Relaxed structures from a DFT study of Br2 adsorbed on bare TiN(100)

They can include metastable forms and reference structures, such as a clean host or a free molecule. Learned potentials proposed many of the starting structures, and made any amorphous part.

A slab (Br2N52Ti52), relaxed in r2SCAN+rVV10 with the first 52 atoms held:
106
Lattice="10.77 0 0 0 10.77 0 0 0 23" pbc="T T F"
N 0 0 5
Ti 2.071 0.414 5
N 4.142 0.828 5
Ti 6.213 1.243 5
N 8.285 1.657 5
Ti 10.356 2.071 5
N 1.657 2.485 5
Ti 3.728 2.9 5
N 5.799 3.314 5
Ti 7.87 3.728 5
N 9.941 4.142 5
Ti 1.243 4.557 5
N 3.314 4.971 5
Ti 5.385 5.385 5
N 7.456 5.799 5
Ti 9.527 6.213 5
N 0.828 6.628 5
Ti 2.9 7.042 5
N 4.971 7.456 5
Ti 7.042 7.87 5
N 9.113 8.285 5
Ti 0.414 8.699 5
N 2.485 9.113 5
Ti 4.557 9.527 5
N 6.628 9.941 5
Ti 8.699 10.356 5
Ti 0 0 7.112
N 2.071 0.414 7.112
Ti 4.142 0.828 7.112
N 6.213 1.243 7.112
Ti 8.285 1.657 7.112
N 10.356 2.071 7.112
Ti 1.657 2.485 7.112
N 3.728 2.9 7.112
Ti 5.799 3.314 7.112
N 7.87 3.728 7.112
Ti 9.941 4.142 7.112
N 1.243 4.557 7.112
Ti 3.314 4.971 7.112
N 5.385 5.385 7.112
Ti 7.456 5.799 7.112
N 9.527 6.213 7.112
Ti 0.828 6.628 7.112
N 2.9 7.042 7.112
Ti 4.971 7.456 7.112
N 7.042 7.87 7.112
Ti 9.113 8.285 7.112
N 0.414 8.699 7.112
Ti 2.485 9.113 7.112
N 4.557 9.527 7.112
Ti 6.628 9.941 7.112
N 8.699 10.356 7.112
Ti 2.071 0.414 9.224
N 4.148 0.83 9.244
Ti 6.24 1.223 9.232
Ti 10.335 2.066 9.218
N 1.656 2.484 9.24
Ti 3.737 2.901 9.222
N 5.803 3.309 9.244
Ti 7.874 3.699 9.214
N 9.941 4.14 9.243
Ti 1.244 4.556 9.228
N 3.316 4.971 9.24
Ti 5.385 5.39 9.226
N 7.456 5.799 9.241
Ti 9.528 6.209 9.226
N 0.827 6.627 9.24
Ti 2.898 7.043 9.228
N 4.971 7.458 9.243
Ti 7.039 7.899 9.213
N 9.11 8.29 9.245
Ti 0.405 8.697 9.222
N 2.486 9.114 9.241
Ti 4.577 9.533 9.219
Ti 8.672 10.375 9.232
N 10.764 10.769 9.245
N 8.285 1.655 9.273
N 6.627 9.943 9.273
Ti -0.001 0.005 11.238
Ti 4.142 0.824 11.238
Ti 1.666 2.485 11.229
Ti 5.805 3.316 11.238
Ti 9.935 4.133 11.245
Ti 3.319 4.972 11.235
Ti 7.456 5.799 11.224
Ti 0.824 6.626 11.235
Ti 4.977 7.465 11.245
Ti 9.107 8.283 11.238
Ti 2.476 9.113 11.229
N 6.207 1.245 11.346
N 10.382 2.073 11.302
N 7.863 3.75 11.301
N 7.049 7.849 11.3
N 4.53 9.526 11.304
N 8.705 10.353 11.344
N 2.071 0.414 11.376
N 3.731 2.902 11.373
N 1.245 4.554 11.377
N 5.388 5.387 11.376
N 9.524 6.211 11.375
N 2.897 7.044 11.377
N 0.411 8.697 11.373
Ti 8.287 1.659 11.454
Ti 6.625 9.939 11.454
Br 8.504 1.981 13.925
Br 6.419 9.606 13.926

A slab (Br2N52Ti52), relaxed in r2SCAN+rVV10 with the first 52 atoms held:
106
Lattice="10.77 0 0 0 10.77 0 0 0 23" pbc="T T F"
N 0 0 5
Ti 2.071 0.414 5
N 4.142 0.828 5
Ti 6.213 1.243 5
N 8.285 1.657 5
Ti 10.356 2.071 5
N 1.657 2.485 5
Ti 3.728 2.9 5
N 5.799 3.314 5
Ti 7.87 3.728 5
N 9.941 4.142 5
Ti 1.243 4.557 5
N 3.314 4.971 5
Ti 5.385 5.385 5
N 7.456 5.799 5
Ti 9.527 6.213 5
N 0.828 6.628 5
Ti 2.9 7.042 5
N 4.971 7.456 5
Ti 7.042 7.87 5
N 9.113 8.285 5
Ti 0.414 8.699 5
N 2.485 9.113 5
Ti 4.557 9.527 5
N 6.628 9.941 5
Ti 8.699 10.356 5
Ti 0 0 7.112
N 2.071 0.414 7.112
Ti 4.142 0.828 7.112
N 6.213 1.243 7.112
Ti 8.285 1.657 7.112
N 10.356 2.071 7.112
Ti 1.657 2.485 7.112
N 3.728 2.9 7.112
Ti 5.799 3.314 7.112
N 7.87 3.728 7.112
Ti 9.941 4.142 7.112
N 1.243 4.557 7.112
Ti 3.314 4.971 7.112
N 5.385 5.385 7.112
Ti 7.456 5.799 7.112
N 9.527 6.213 7.112
Ti 0.828 6.628 7.112
N 2.9 7.042 7.112
Ti 4.971 7.456 7.112
N 7.042 7.87 7.112
Ti 9.113 8.285 7.112
N 0.414 8.699 7.112
Ti 2.485 9.113 7.112
N 4.557 9.527 7.112
Ti 6.628 9.941 7.112
N 8.699 10.356 7.112
Ti 2.076 0.388 9.224
N 4.143 0.826 9.242
Ti 6.216 1.243 9.227
N 8.287 1.652 9.241
Ti 10.358 2.066 9.224
N 1.657 2.48 9.241
Ti 3.729 2.894 9.223
N 5.799 3.314 9.239
Ti 7.87 3.734 9.224
N 9.941 4.147 9.241
Ti 1.241 4.562 9.223
N 3.311 4.976 9.241
Ti 5.383 5.385 9.227
N 7.455 5.802 9.243
Ti 9.523 6.24 9.224
N 0.827 6.63 9.247
Ti 2.889 7.067 9.22
N 4.972 7.457 9.244
Ti 7.059 7.874 9.22
Ti 0.414 8.699 9.229
Ti 4.54 9.524 9.22
N 6.626 9.941 9.244
Ti 8.709 10.331 9.221
N 0.002 10.768 9.247
N 9.116 8.286 9.268
N 2.482 9.112 9.268
Ti 4.141 0.82 11.24
Ti 8.286 1.66 11.23
Ti 1.655 2.489 11.23
Ti 5.799 3.314 11.235
Ti 9.944 4.139 11.23
Ti 3.312 4.968 11.23
Ti 7.457 5.808 11.24
Ti 0.826 6.636 11.247
Ti 4.958 7.459 11.236
Ti 6.64 9.939 11.236
Ti 0.003 10.761 11.247
N 2.069 0.428 11.331
N 9.529 6.2 11.331
N 2.903 7.028 11.331
N 7.027 7.868 11.324
N 0.415 8.699 11.308
N 4.572 9.53 11.324
N 8.696 10.37 11.332
N 6.216 1.243 11.374
N 10.357 2.072 11.373
N 3.728 2.899 11.375
N 7.871 3.729 11.376
N 1.242 4.556 11.373
N 5.382 5.385 11.374
Ti 9.107 8.284 11.454
Ti 2.491 9.114 11.454
Br 9.073 8.272 13.943
Br 2.527 9.127 13.942

A slab (Br2N52Ti52), relaxed in r2SCAN+rVV10 with the first 52 atoms held:
106
Lattice="10.77 0 0 0 10.77 0 0 0 23" pbc="T T F"
N 0 0 5
Ti 2.071 0.414 5
N 4.142 0.828 5
Ti 6.213 1.243 5
N 8.285 1.657 5
Ti 10.356 2.071 5
N 1.657 2.485 5
Ti 3.728 2.9 5
N 5.799 3.314 5
Ti 7.87 3.728 5
N 9.941 4.142 5
Ti 1.243 4.557 5
N 3.314 4.971 5
Ti 5.385 5.385 5
N 7.456 5.799 5
Ti 9.527 6.213 5
N 0.828 6.628 5
Ti 2.9 7.042 5
N 4.971 7.456 5
Ti 7.042 7.87 5
N 9.113 8.285 5
Ti 0.414 8.699 5
N 2.485 9.113 5
Ti 4.557 9.527 5
N 6.628 9.941 5
Ti 8.699 10.356 5
Ti 0 0 7.112
N 2.071 0.414 7.112
Ti 4.142 0.828 7.112
N 6.213 1.243 7.112
Ti 8.285 1.657 7.112
N 10.356 2.071 7.112
Ti 1.657 2.485 7.112
N 3.728 2.9 7.112
Ti 5.799 3.314 7.112
N 7.87 3.728 7.112
Ti 9.941 4.142 7.112
N 1.243 4.557 7.112
Ti 3.314 4.971 7.112
N 5.385 5.385 7.112
Ti 7.456 5.799 7.112
N 9.527 6.213 7.112
Ti 0.828 6.628 7.112
N 2.9 7.042 7.112
Ti 4.971 7.456 7.112
N 7.042 7.87 7.112
Ti 9.113 8.285 7.112
N 0.414 8.699 7.112
Ti 2.485 9.113 7.112
N 4.557 9.527 7.112
Ti 6.628 9.941 7.112
N 8.699 10.356 7.112
N 0.002 0.005 9.242
Ti 2.092 0.417 9.225
Ti 6.19 1.24 9.224
N 8.281 1.658 9.244
Ti 10.358 2.094 9.221
N 1.657 2.485 9.246
Ti 3.726 2.877 9.221
N 5.802 3.313 9.244
Ti 7.894 3.73 9.224
Ti 1.222 4.553 9.225
N 3.311 4.966 9.242
Ti 5.391 5.379 9.221
N 7.457 5.798 9.243
Ti 9.531 6.191 9.224
N 0.829 6.627 9.243
Ti 2.9 7.046 9.224
N 4.971 7.459 9.241
Ti 7.042 7.87 9.228
N 9.113 8.282 9.241
Ti 0.414 8.695 9.225
N 2.485 9.113 9.243
Ti 4.553 9.549 9.224
N 6.627 9.943 9.243
Ti 8.693 10.361 9.22
N 4.141 0.829 9.268
N 9.943 4.142 9.268
Ti 8.293 1.663 11.237
Ti 1.657 2.485 11.247
Ti 5.79 3.308 11.237
Ti 3.319 4.976 11.227
Ti 7.461 5.793 11.241
Ti 0.826 6.623 11.241
Ti 4.974 7.449 11.231
Ti 9.11 8.292 11.231
Ti 2.487 9.117 11.241
Ti 6.623 9.947 11.241
Ti 10.765 10.764 11.227
N 2.056 0.409 11.332
N 6.226 1.248 11.33
N 10.36 2.057 11.334
N 3.724 2.914 11.334
N 7.858 3.723 11.33
N 1.258 4.561 11.332
N 9.524 6.229 11.33
N 4.56 9.512 11.329
Ti 4.139 0.831 11.447
Ti 9.944 4.14 11.447
N 5.386 5.383 11.374
N 2.902 7.042 11.374
N 7.042 7.87 11.374
N 0.411 8.699 11.374
N 8.698 10.358 11.374
Br 4.152 0.806 13.948
Br 9.933 4.164 13.948

A slab (Br2N52Ti52), relaxed in rev-vdW-DF2 with the first 52 atoms held:
106
Lattice="10.7851 0 0 0 10.7851 0 0 0 23.0322" pbc="T T F"
N 0 0 5.007
Ti 2.074 0.415 5.007
N 4.148 0.829 5.007
Ti 6.222 1.245 5.007
N 8.297 1.659 5.007
Ti 10.37 2.074 5.007
N 1.659 2.489 5.007
Ti 3.733 2.904 5.007
N 5.807 3.319 5.007
Ti 7.881 3.733 5.007
N 9.955 4.148 5.007
Ti 1.245 4.563 5.007
N 3.319 4.978 5.007
Ti 5.393 5.393 5.007
N 7.466 5.807 5.007
Ti 9.54 6.222 5.007
N 0.829 6.637 5.007
Ti 2.904 7.052 5.007
N 4.978 7.466 5.007
Ti 7.052 7.881 5.007
N 9.126 8.297 5.007
Ti 0.415 8.711 5.007
N 2.489 9.126 5.007
Ti 4.563 9.54 5.007
N 6.637 9.955 5.007
Ti 8.711 10.37 5.007
Ti 0 0 7.122
N 2.074 0.415 7.122
Ti 4.148 0.829 7.122
N 6.222 1.245 7.122
Ti 8.297 1.659 7.122
N 10.37 2.074 7.122
Ti 1.659 2.489 7.122
N 3.733 2.904 7.122
Ti 5.807 3.319 7.122
N 7.881 3.733 7.122
Ti 9.955 4.148 7.122
N 1.245 4.563 7.122
Ti 3.319 4.978 7.122
N 5.393 5.393 7.122
Ti 7.466 5.807 7.122
N 9.54 6.222 7.122
Ti 0.829 6.637 7.122
N 2.904 7.052 7.122
Ti 4.978 7.466 7.122
N 7.052 7.881 7.122
Ti 9.126 8.297 7.122
N 0.415 8.711 7.122
Ti 2.489 9.126 7.122
N 4.563 9.54 7.122
Ti 6.637 9.955 7.122
N 8.711 10.37 7.122
Ti 2.095 0.418 9.235
Ti 6.199 1.242 9.235
Ti 10.372 2.097 9.232
Ti 3.732 2.881 9.232
Ti 7.905 3.736 9.235
Ti 1.223 4.559 9.235
Ti 5.398 5.387 9.23
Ti 9.545 6.2 9.235
Ti 2.904 7.055 9.234
Ti 7.052 7.881 9.237
Ti 0.414 8.707 9.234
Ti 4.559 9.563 9.235
Ti 8.706 10.376 9.23
N 0.002 0.005 9.254
N 4.147 0.83 9.277
N 8.293 1.66 9.256
N 1.659 2.489 9.258
N 5.81 3.318 9.256
N 9.956 4.148 9.277
N 3.316 4.973 9.254
N 7.468 5.806 9.256
N 0.83 6.637 9.256
N 4.978 7.469 9.253
N 9.126 8.293 9.253
N 2.488 9.126 9.256
N 6.636 9.957 9.255
Ti 3.323 4.983 11.24
Ti 4.981 7.459 11.245
Ti 9.123 8.304 11.245
Ti 10.78 10.78 11.24
N 2.059 0.409 11.349
N 6.235 1.249 11.346
Ti 8.304 1.665 11.25
N 10.374 2.061 11.349
Ti 1.659 2.489 11.261
N 3.729 2.917 11.35
Ti 5.799 3.312 11.25
N 7.869 3.728 11.346
N 1.26 4.568 11.348
Ti 7.471 5.802 11.255
N 9.537 6.238 11.346
Ti 0.828 6.634 11.255
Ti 2.49 9.129 11.255
N 4.566 9.525 11.346
Ti 6.633 9.961 11.255
N 5.393 5.39 11.388
N 2.907 7.051 11.388
N 7.052 7.881 11.389
N 0.412 8.712 11.388
N 8.71 10.373 11.388
Ti 4.145 0.831 11.456
Ti 9.958 4.146 11.456
Br 4.158 0.807 13.964
Br 9.946 4.17 13.963

A slab (Br2N52Ti52), relaxed in vdW-DF2 with the first 52 atoms held:
106
Lattice="11.0371 0 0 0 11.0371 0 0 0 23.5704" pbc="T T F"
N 0 0 5.124
Ti 2.122 0.424 5.124
N 4.245 0.849 5.124
Ti 6.367 1.274 5.124
N 8.491 1.698 5.124
Ti 10.613 2.122 5.124
N 1.698 2.547 5.124
Ti 3.821 2.972 5.124
N 5.943 3.396 5.124
Ti 8.065 3.821 5.124
N 10.188 4.245 5.124
Ti 1.274 4.67 5.124
N 3.396 5.094 5.124
Ti 5.519 5.519 5.124
N 7.641 5.943 5.124
Ti 9.763 6.367 5.124
N 0.849 6.792 5.124
Ti 2.972 7.217 5.124
N 5.094 7.641 5.124
Ti 7.217 8.065 5.124
N 9.339 8.491 5.124
Ti 0.424 8.915 5.124
N 2.547 9.339 5.124
Ti 4.67 9.763 5.124
N 6.792 10.188 5.124
Ti 8.915 10.613 5.124
Ti 0 0 7.288
N 2.122 0.424 7.288
Ti 4.245 0.849 7.288
N 6.367 1.274 7.288
Ti 8.491 1.698 7.288
N 10.613 2.122 7.288
Ti 1.698 2.547 7.288
N 3.821 2.972 7.288
Ti 5.943 3.396 7.288
N 8.065 3.821 7.288
Ti 10.188 4.245 7.288
N 1.274 4.67 7.288
Ti 3.396 5.094 7.288
N 5.519 5.519 7.288
Ti 7.641 5.943 7.288
N 9.763 6.367 7.288
Ti 0.849 6.792 7.288
N 2.972 7.217 7.288
Ti 5.094 7.641 7.288
N 7.217 8.065 7.288
Ti 9.339 8.491 7.288
N 0.424 8.915 7.288
Ti 2.547 9.339 7.288
N 4.67 9.763 7.288
Ti 6.792 10.188 7.288
N 8.915 10.613 7.288
Ti 5.526 5.51 9.445
Ti 2.972 7.222 9.45
Ti 0.424 8.909 9.45
Ti 8.907 10.621 9.445
N 0.002 0.005 9.483
Ti 2.154 0.43 9.457
N 4.244 0.85 9.496
Ti 6.333 1.27 9.456
N 8.487 1.699 9.483
Ti 10.615 2.155 9.453
N 1.698 2.547 9.483
Ti 3.818 2.939 9.453
N 5.947 3.395 9.483
Ti 8.1 3.824 9.457
N 10.189 4.244 9.496
Ti 1.242 4.665 9.457
N 3.394 5.089 9.483
N 7.642 5.942 9.481
Ti 9.769 6.335 9.456
N 0.85 6.792 9.481
N 5.094 7.643 9.481
Ti 7.217 8.066 9.454
N 9.339 8.488 9.481
N 2.546 9.339 9.481
Ti 4.664 9.796 9.456
N 6.791 10.19 9.481
Ti 8.5 1.704 11.516
Ti 1.698 2.547 11.526
Ti 5.933 3.39 11.516
Ti 3.402 5.101 11.507
Ti 7.646 5.938 11.521
Ti 0.847 6.789 11.521
Ti 5.097 7.631 11.512
Ti 9.336 8.5 11.512
Ti 2.549 9.342 11.521
Ti 6.787 10.193 11.521
Ti 11.031 11.03 11.507
N 2.109 0.419 11.606
N 6.378 1.278 11.604
N 10.616 2.111 11.607
N 3.817 2.983 11.607
N 8.055 3.816 11.604
N 1.287 4.675 11.606
N 5.519 5.517 11.642
N 9.76 6.382 11.604
N 2.975 7.215 11.642
N 7.216 8.066 11.643
N 0.421 8.916 11.642
N 4.673 9.749 11.604
N 8.915 10.614 11.642
Ti 4.241 0.851 11.777
Ti 10.192 4.242 11.777
Br 4.249 0.829 14.323
Br 10.185 4.264 14.322

A slab (Br2N52Ti52), relaxed in RPBE with the first 52 atoms held:
106
Lattice="10.896 0 0 0 10.896 0 0 0 23.2691" pbc="T T F"
N 0 0 5.058
Ti 2.095 0.419 5.058
N 4.191 0.838 5.058
Ti 6.286 1.258 5.058
N 8.382 1.676 5.058
Ti 10.477 2.095 5.058
N 1.676 2.514 5.058
Ti 3.772 2.934 5.058
N 5.867 3.353 5.058
Ti 7.962 3.772 5.058
N 10.057 4.191 5.058
Ti 1.258 4.61 5.058
N 3.353 5.029 5.058
Ti 5.448 5.448 5.058
N 7.543 5.867 5.058
Ti 9.639 6.286 5.058
N 0.838 6.706 5.058
Ti 2.934 7.124 5.058
N 5.029 7.543 5.058
Ti 7.124 7.962 5.058
N 9.22 8.382 5.058
Ti 0.419 8.801 5.058
N 2.514 9.22 5.058
Ti 4.61 9.639 5.058
N 6.706 10.057 5.058
Ti 8.801 10.477 5.058
Ti 0 0 7.195
N 2.095 0.419 7.195
Ti 4.191 0.838 7.195
N 6.286 1.258 7.195
Ti 8.382 1.676 7.195
N 10.477 2.095 7.195
Ti 1.676 2.514 7.195
N 3.772 2.934 7.195
Ti 5.867 3.353 7.195
N 7.962 3.772 7.195
Ti 10.057 4.191 7.195
N 1.258 4.61 7.195
Ti 3.353 5.029 7.195
N 5.448 5.448 7.195
Ti 7.543 5.867 7.195
N 9.639 6.286 7.195
Ti 0.838 6.706 7.195
N 2.934 7.124 7.195
Ti 5.029 7.543 7.195
N 7.124 7.962 7.195
Ti 9.22 8.382 7.195
N 0.419 8.801 7.195
Ti 2.514 9.22 7.195
N 4.61 9.639 7.195
Ti 6.706 10.057 7.195
N 8.801 10.477 7.195
N 0.003 0.005 9.347
Ti 2.12 0.423 9.334
Ti 6.258 1.254 9.333
N 8.379 1.678 9.35
Ti 10.479 2.122 9.331
Ti 3.77 2.907 9.331
N 5.87 3.351 9.35
Ti 7.99 3.775 9.334
Ti 1.232 4.606 9.334
N 3.35 5.024 9.347
Ti 5.454 5.442 9.327
N 7.545 5.865 9.349
Ti 9.643 6.26 9.333
N 0.839 6.704 9.349
Ti 2.934 7.128 9.33
N 5.029 7.546 9.346
Ti 7.124 7.962 9.333
N 9.22 8.379 9.345
Ti 0.418 8.796 9.33
N 2.514 9.221 9.349
Ti 4.605 9.665 9.333
N 6.704 10.059 9.349
Ti 8.794 10.483 9.326
N 4.19 0.839 9.376
N 1.676 2.514 9.353
N 10.059 4.19 9.376
Ti 3.358 5.035 11.345
Ti 5.031 7.535 11.35
Ti 9.217 8.39 11.349
Ti 10.891 10.89 11.345
Ti 8.39 1.681 11.357
Ti 1.676 2.514 11.368
Ti 5.859 3.348 11.357
Ti 7.546 5.863 11.361
Ti 0.837 6.703 11.361
Ti 2.515 9.222 11.361
Ti 6.703 10.062 11.361
N 2.078 0.413 11.47
N 6.301 1.262 11.467
N 10.482 2.08 11.471
N 3.767 2.949 11.472
N 7.948 3.767 11.467
N 1.274 4.616 11.47
N 5.449 5.446 11.509
N 9.634 6.304 11.467
N 2.936 7.124 11.509
N 7.124 7.963 11.509
N 0.416 8.801 11.509
N 4.614 9.62 11.467
N 8.8 10.479 11.509
Ti 4.188 0.84 11.589
Ti 10.061 4.189 11.589
Br 4.203 0.812 14.135
Br 10.046 4.216 14.135
